Relaxed structures: Sn2Sb2STe4

In Sn2Sb2STe4, every Sb atom was replaced by As, In or Bi. Each began in the structure of Sn2Sb2STe4, and the atoms and the lattice relaxed within its symmetry.

Sn2Sb2STe4 (P-3m1), relaxed in LDA (CP2K):
{"group": "P-3m1", "cell": {"a": 4.256, "c": 16.774}, "sites": [["S", "1a", 0, 0, 0], ["Sb", "2c", 0, 0, 0.3198], ["Sn", "2d", "1/3", "2/3", 0.0905], ["Te", "2d", "1/3", "2/3", 0.421], ["Te", "2d", "1/3", "2/3", 0.7985]]}

Sn2As2STe4 (P-3m1), relaxed in rVV10 (our DFT code):
{"group": "P-3m1", "cell": {"a": 4.251, "c": 16.983}, "sites": [["As", "2c", 0, 0, 0.3268], ["S", "1a", 0, 0, 0], ["Sn", "2d", "1/3", "2/3", 0.098], ["Te", "2d", "1/3", "2/3", 0.4175], ["Te", "2d", "1/3", "2/3", 0.7838]]}

Sn2As2STe4 (P-3m1), relaxed in LDA (CP2K):
{"group": "P-3m1", "cell": {"a": 4.122, "c": 16.408}, "sites": [["As", "2c", 0, 0, 0.3246], ["S", "1a", 0, 0, 0], ["Sn", "2d", "1/3", "2/3", 0.0972], ["Te", "2d", "1/3", "2/3", 0.4179], ["Te", "2d", "1/3", "2/3", 0.7854]]}

Sn2In2STe4 (P-3m1), relaxed in rVV10 (our DFT code):
{"group": "P-3m1", "cell": {"a": 4.369, "c": 17.071}, "sites": [["In", "2c", 0, 0, 0.3246], ["S", "1a", 0, 0, 0], ["Sn", "2d", "1/3", "2/3", 0.0932], ["Te", "2d", "1/3", "2/3", 0.4125], ["Te", "2d", "1/3", "2/3", 0.7943]]}

Sn2In2STe4 (P-3m1), relaxed in LDA (CP2K):
{"group": "P-3m1", "cell": {"a": 4.238, "c": 16.492}, "sites": [["In", "2c", 0, 0, 0.3221], ["S", "1a", 0, 0, 0], ["Sn", "2d", "1/3", "2/3", 0.0919], ["Te", "2d", "1/3", "2/3", 0.4113], ["Te", "2d", "1/3", "2/3", 0.7971]]}

Sn2Bi2STe4 (P-3m1), relaxed in rVV10 (our DFT code):
{"group": "P-3m1", "cell": {"a": 4.438, "c": 17.51}, "sites": [["Bi", "2c", 0, 0, 0.3196], ["S", "1a", 0, 0, 0], ["Sn", "2d", "1/3", "2/3", 0.0895], ["Te", "2d", "1/3", "2/3", 0.42], ["Te", "2d", "1/3", "2/3", 0.8008]]}

Sn2Bi2STe4 (P-3m1), relaxed in LDA (CP2K):
{"group": "P-3m1", "cell": {"a": 4.309, "c": 16.908}, "sites": [["Bi", "2c", 0, 0, 0.3185], ["S", "1a", 0, 0, 0], ["Sn", "2d", "1/3", "2/3", 0.0881], ["Te", "2d", "1/3", "2/3", 0.4216], ["Te", "2d", "1/3", "2/3", 0.8032]]}

Sn2As2STe4 (P-3m1), held on the lattice of Sn2Sb2STe4, relaxed in r2SCAN+rVV10 (our DFT code):
{"group": "P-3m1", "cell": {"a": 4.288, "c": 17.323}, "sites": [["As", "2c", 0, 0, 0.3103], ["S", "1a", 0, 0, 0], ["Sn", "2d", "1/3", "2/3", 0.0933], ["Te", "2d", "1/3", "2/3", 0.3954], ["Te", "2d", "1/3", "2/3", 0.7952]]}

Sn2As2STe4 (P-3m1), held on the lattice of Sn2Sb2STe4, relaxed in rVV10 (our DFT code):
{"group": "P-3m1", "cell": {"a": 4.383, "c": 17.376}, "sites": [["As", "2c", 0, 0, 0.3201], ["S", "1a", 0, 0, 0], ["Sn", "2d", "1/3", "2/3", 0.0958], ["Te", "2d", "1/3", "2/3", 0.4067], ["Te", "2d", "1/3", "2/3", 0.7887]]}

Sn2As2STe4 (P-3m1), held on the lattice of Sn2Sb2STe4, relaxed in LDA (CP2K):
{"group": "P-3m1", "cell": {"a": 4.256, "c": 16.786}, "sites": [["As", "2c", 0, 0, 0.3161], ["S", "1a", 0, 0, 0], ["Sn", "2d", "1/3", "2/3", 0.0945], ["Te", "2d", "1/3", "2/3", 0.4049], ["Te", "2d", "1/3", "2/3", 0.791]]}
